Relaxed surfaces of LuCu2Si2 (I4/mmm)

Miller indices refer to the conventional cell with roughly a = 3.9 Å, c = 10.0 Å. A slab's termination, or an adsorbate's site, needn't be the most stable one. Unless it was free, the lattice is the bulk crystal's, which may come from another functional.

A (112) slab (6 Cu, 3 Lu and 6 Si atoms), relaxed in RPBE:
15
Lattice="5.5899 0 0 0 5.773 0 0 0 21.2626" pbc="T T F"
Si 0 3.396 7.494
Cu 1.374 1.603 8.212
Cu 4.216 1.603 8.212
Lu 2.795 4.42 8.328
Si 0 5.454 8.6
Si 2.795 2.022 10.048
Cu 1.325 0.18 10.631
Cu 4.265 0.18 10.631
Lu 0 3.067 10.631
Si 2.795 4.112 11.214
Si 0 0.68 12.662
Lu 2.795 1.714 12.935
Cu 1.374 4.53 13.05
Cu 4.216 4.53 13.05
Si 0 2.737 13.769

A (112) slab with H added as an adsorbate (6 Cu, 1 H, 3 Lu and 6 Si atoms), relaxed in RPBE with the first 9 atoms held:
16
Lattice="5.5899 0 0 0 5.773 0 0 0 21.2626" pbc="T T F"
Si 0 3.396 6.244
Cu 1.374 1.603 6.962
Cu 4.216 1.603 6.962
Lu 2.795 4.42 7.078
Si 0 5.454 7.35
Si 2.795 2.022 8.798
Cu 1.325 0.18 9.381
Cu 4.265 0.18 9.381
Lu 0 3.067 9.381
Si 2.795 4.097 9.918
Si 0 0.715 11.349
Lu 2.795 1.689 11.726
Cu 1.438 4.589 11.858
Cu 4.152 4.589 11.858
Si 0 2.766 12.456
H 2.795 5.352 12.662

A (112) slab with H added as an adsorbate (6 Cu, 1 H, 3 Lu and 6 Si atoms), relaxed in RPBE with the first 9 atoms held:
16
Lattice="5.5899 0 0 0 5.773 0 0 0 21.2626" pbc="T T F"
Si 0 3.396 6.244
Cu 1.374 1.603 6.962
Cu 4.216 1.603 6.962
Lu 2.795 4.42 7.078
Si 0 5.454 7.35
Si 2.795 2.022 8.798
Cu 1.325 0.18 9.381
Cu 4.265 0.18 9.381
Lu 0 3.067 9.381
Si 2.796 4.105 9.934
Si 5.577 0.631 11.454
Lu 2.785 1.666 11.635
Cu 1.391 4.522 11.779
Cu 4.176 4.521 11.798
Si 5.57 2.744 12.509
H 0.056 2.501 13.999
